Relaxed structures: Mg2C

The amount of Pd in Mg2C was varied, by putting it in place of one Mg atom in cells of 60, 39 and 24 atoms. In each cell the atoms and the lattice relaxed.

Mg2C (Fm-3m), relaxed in revTPSS (VASP):
{"group": "Fm-3m", "cell": {"a": 5.448}, "sites": [["C", "4a", 0, 0, 0], ["Mg", "8c", 0.25, 0.25, 0.25]]}

Pd substituting for Mg in Mg2C (Fm-3m), 2.5% Pd, spin-polarized, relaxed in r2SCAN (our DFT code):
{"group": "I-4", "cell": {"a": 12.124, "c": 10.852}, "sites": [["C", "8g", 0.049, 0.3504, 0.1249], ["C", "8g", 0.0494, 0.349, 0.6251], ["C", "8g", 0.0506, 0.85, 0.8744], ["C", "8g", 0.0524, 0.8434, 0.3681], ["C", "8g", 0.2485, 0.7507, 0.6238], ["Mg", "2a", 0, 0, 0], ["Mg", "2c", 0, 0.5, 0.25], ["Mg", "2d", 0, 0.5, 0.75], ["Mg", "4e", 0, 0, 0.257], ["Mg", "4f", 0, 0.5, 0.5004], ["Mg", "8g", 0.0955, 0.1922, 0.5], ["Mg", "8g", 0.0973, 0.2003, 0.9999], ["Mg", "8g", 0.0989, 0.7009, 0.7481], ["Mg", "8g", 0.1, 0.2001, 0.2488], ["Mg", "8g", 0.1006, 0.6983, 0.2465], ["Mg", "8g", 0.1008, 0.6991, 0.4982], ["Mg", "8g", 0.1013, 0.2009, 0.751], ["Mg", "8g", 0.1052, 0.699, 0.9973], ["Pd", "2b", 0, 0, 0.5]]}

Pd substituting for Mg in Mg2C (Fm-3m), 2.5% Pd, spin-polarized, relaxed in PBEsol (our DFT code) (doubtful):
{"group": "I-4", "cell": {"a": 12.127, "c": 10.848}, "sites": [["C", "8g", 0.0488, 0.3503, 0.1249], ["C", "8g", 0.0494, 0.349, 0.625], ["C", "8g", 0.0507, 0.8501, 0.8744], ["C", "8g", 0.0522, 0.8438, 0.3691], ["C", "8g", 0.2485, 0.7506, 0.6239], ["Mg", "2a", 0, 0, 0], ["Mg", "2c", 0, 0.5, 0.25], ["Mg", "2d", 0, 0.5, 0.75], ["Mg", "4e", 0, 0, 0.2576], ["Mg", "4f", 0, 0.5, 0.5004], ["Mg", "8g", 0.0953, 0.192, 0.5001], ["Mg", "8g", 0.0972, 0.2004, 0.9999], ["Mg", "8g", 0.099, 0.7009, 0.7483], ["Mg", "8g", 0.0999, 0.2001, 0.2491], ["Mg", "8g", 0.1006, 0.6985, 0.2471], ["Mg", "8g", 0.1007, 0.6993, 0.4983], ["Mg", "8g", 0.1011, 0.2007, 0.7508], ["Mg", "8g", 0.1054, 0.6989, 0.9976], ["Pd", "2b", 0, 0, 0.5]]}

Pd substituting for Mg in Mg2C (Fm-3m), 2.5% Pd, spin-polarized, relaxed in HSE06 (our DFT code):
{"group": "I-4", "cell": {"a": 12.096, "c": 10.85}, "sites": [["C", "8g", 0.0494, 0.3491, 0.6253], ["C", "8g", 0.0499, 0.3507, 0.125], ["C", "8g", 0.0506, 0.8497, 0.8748], ["C", "8g", 0.0515, 0.8459, 0.3677], ["C", "8g", 0.2487, 0.7508, 0.6239], ["Mg", "2a", 0, 0, 0], ["Mg", "2c", 0, 0.5, 0.25], ["Mg", "2d", 0, 0.5, 0.75], ["Mg", "4e", 0, 0, 0.2544], ["Mg", "4f", 0, 0.5, 0.5003], ["Mg", "8g", 0.0962, 0.1931, 0.5001], ["Mg", "8g", 0.0978, 0.2004, 0], ["Mg", "8g", 0.0993, 0.7005, 0.7482], ["Mg", "8g", 0.1001, 0.699, 0.246], ["Mg", "8g", 0.1005, 0.2, 0.2487], ["Mg", "8g", 0.1006, 0.6993, 0.4986], ["Mg", "8g", 0.1006, 0.2008, 0.7514], ["Mg", "8g", 0.1045, 0.699, 0.9971], ["Pd", "2b", 0, 0, 0.5]]}

Pd substituting for Mg in Mg2C (Fm-3m), 3.85% Pd, spin-polarized, relaxed in r2SCAN (our DFT code):
{"group": "R3", "cell": {"a": 13.817, "c": 9.412}, "sites": [["C", "3a", 0, 0, 0.6033], ["C", "9b", 0.0253, 0.4356, 0.2816], ["C", "9b", 0.0533, 0.8648, 0.9526], ["C", "9b", 0.1043, 0.7444, 0.2841], ["C", "9b", 0.1784, 0.051, 0.2801], ["Mg", "3a", 0, 0, 0.3595], ["Mg", "9b", 0.0207, 0.4346, 0.5288], ["Mg", "9b", 0.0231, 0.4348, 0.0323], ["Mg", "9b", 0.0468, 0.8747, 0.7075], ["Mg", "9b", 0.0522, 0.8709, 0.1979], ["Mg", "9b", 0.1007, 0.7464, 0.5376], ["Mg", "9b", 0.1038, 0.7416, 0.0338], ["Mg", "9b", 0.173, 0.0482, 0.0238], ["Mg", "9b", 0.1777, 0.0483, 0.53], ["Pd", "3a", 0, 0, 0.8667]]}

Pd substituting for Mg in Mg2C (Fm-3m), 3.85% Pd, spin-polarized, relaxed in PBEsol (our DFT code) (doubtful):
{"group": "R3", "cell": {"a": 13.827, "c": 9.394}, "sites": [["C", "3a", 0, 0, 0.6053], ["C", "9b", 0.0254, 0.4356, 0.2817], ["C", "9b", 0.0531, 0.8651, 0.9522], ["C", "9b", 0.1044, 0.7444, 0.2842], ["C", "9b", 0.1781, 0.0507, 0.2804], ["Mg", "3a", 0, 0, 0.3602], ["Mg", "9b", 0.0204, 0.4347, 0.5289], ["Mg", "9b", 0.0232, 0.4349, 0.0326], ["Mg", "9b", 0.0469, 0.8747, 0.7076], ["Mg", "9b", 0.052, 0.8711, 0.1976], ["Mg", "9b", 0.1005, 0.7461, 0.5378], ["Mg", "9b", 0.1038, 0.7419, 0.0336], ["Mg", "9b", 0.1726, 0.048, 0.0225], ["Mg", "9b", 0.1777, 0.0484, 0.5306], ["Pd", "3a", 0, 0, 0.8651]]}

Pd substituting for Mg in Mg2C (Fm-3m), 3.85% Pd, spin-polarized, relaxed in HSE06 (our DFT code) (doubtful: the result may have an error that comes from the set-up or the analysis):
{"group": "R3", "cell": {"a": 13.748, "c": 9.49}, "sites": [["C", "3a", 0, 0, 0.5937], ["C", "9b", 0.026, 0.4358, 0.2809], ["C", "9b", 0.0514, 0.8684, 0.9518], ["C", "9b", 0.1043, 0.7449, 0.2829], ["C", "9b", 0.1812, 0.0522, 0.2782], ["Mg", "3a", 0, 0, 0.3576], ["Mg", "9b", 0.0231, 0.434, 0.0278], ["Mg", "9b", 0.0263, 0.437, 0.5282], ["Mg", "9b", 0.0418, 0.8791, 0.7087], ["Mg", "9b", 0.0521, 0.8715, 0.1976], ["Mg", "9b", 0.0999, 0.7492, 0.5358], ["Mg", "9b", 0.1032, 0.7428, 0.0316], ["Mg", "9b", 0.1767, 0.0474, 0.5258], ["Mg", "9b", 0.1819, 0.0523, 0.0324], ["Pd", "3a", 0, 0, 0.9031]]}

Pd substituting for Mg in Mg2C (Fm-3m), 6.25% Pd, spin-polarized, relaxed in r2SCAN (our DFT code):
{"group": "F-43m", "cell": {"a": 10.841}, "sites": [["C", "16e", 0.1254, 0.1254, 0.6254], ["C", "16e", 0.1293, 0.1293, 0.1293], ["Mg", "4b", 0, 0, 0.5], ["Mg", "4c", 0.25, 0.25, 0.25], ["Mg", "4d", 0.25, 0.25, 0.75], ["Mg", "24f", 0, 0, 0.244], ["Mg", "24g", 0.0015, 0.25, 0.75], ["Pd", "4a", 0, 0, 0]]}

Pd substituting for Mg in Mg2C (Fm-3m), 6.25% Pd, spin-polarized, relaxed in PBEsol (our DFT code) (doubtful):
{"group": "F-43m", "cell": {"a": 10.834}, "sites": [["C", "16e", 0.1253, 0.1253, 0.6253], ["C", "16e", 0.1284, 0.1284, 0.1284], ["Mg", "4b", 0, 0, 0.5], ["Mg", "4c", 0.25, 0.25, 0.25], ["Mg", "4d", 0.25, 0.25, 0.75], ["Mg", "24f", 0, 0, 0.244], ["Mg", "24g", 0.0015, 0.25, 0.75], ["Pd", "4a", 0, 0, 0]]}

Pd substituting for Mg in Mg2C (Fm-3m), 6.25% Pd, spin-polarized, relaxed in LDA (Quantum ESPRESSO) (doubtful):
{"group": "F-43m", "cell": {"a": 10.704}, "sites": [["C", "16e", 0.1253, 0.1253, 0.6253], ["C", "16e", 0.1285, 0.1285, 0.1285], ["Mg", "4b", 0, 0, 0.5], ["Mg", "4c", 0.25, 0.25, 0.25], ["Mg", "4d", 0.25, 0.25, 0.75], ["Mg", "24f", 0, 0, 0.2443], ["Mg", "24g", 0.0014, 0.25, 0.75], ["Pd", "4a", 0, 0, 0]]}

Pd substituting for Mg in Mg2C (Fm-3m), 6.25% Pd, spin-polarized, relaxed in revTPSS (VASP) (doubtful):
{"group": "F-43m", "cell": {"a": 10.885}, "sites": [["C", "16e", 0.1253, 0.1253, 0.6253], ["C", "16e", 0.1291, 0.1291, 0.1291], ["Mg", "4b", 0, 0, 0.5], ["Mg", "4c", 0.25, 0.25, 0.25], ["Mg", "4d", 0.25, 0.25, 0.75], ["Mg", "24f", 0, 0, 0.2436], ["Mg", "24g", 0.0017, 0.25, 0.75], ["Pd", "4a", 0, 0, 0]]}
